Relaxed structures: ScZnAlC2

Hydrostatic pressure was applied to ScZnAlC2. The atoms and the lattice relaxed at each pressure.

ScZnAlC2 (P-4m2), at 4 GPa, relaxed in PBEsol (VASP):
{"group": "P-4m2", "cell": {"a": 3.62, "c": 4.89}, "sites": [["Al", "1a", 0, 0, 0], ["C", "2g", 0, 0.5, 0.251], ["Sc", "1c", 0.5, 0.5, 0.5], ["Zn", "1d", 0, 0, 0.5]]}

ScZnAlC2 (P-4m2), at 8 GPa, relaxed in PBEsol (VASP):
{"group": "P-4m2", "cell": {"a": 3.589, "c": 4.841}, "sites": [["Al", "1a", 0, 0, 0], ["C", "2g", 0, 0.5, 0.2491], ["Sc", "1c", 0.5, 0.5, 0.5], ["Zn", "1d", 0, 0, 0.5]]}

ScZnAlC2 (P-4m2), at 12 GPa, relaxed in PBEsol (VASP):
{"group": "P-4m2", "cell": {"a": 3.562, "c": 4.798}, "sites": [["Al", "1a", 0, 0, 0], ["C", "2g", 0, 0.5, 0.2474], ["Sc", "1c", 0.5, 0.5, 0.5], ["Zn", "1d", 0, 0, 0.5]]}
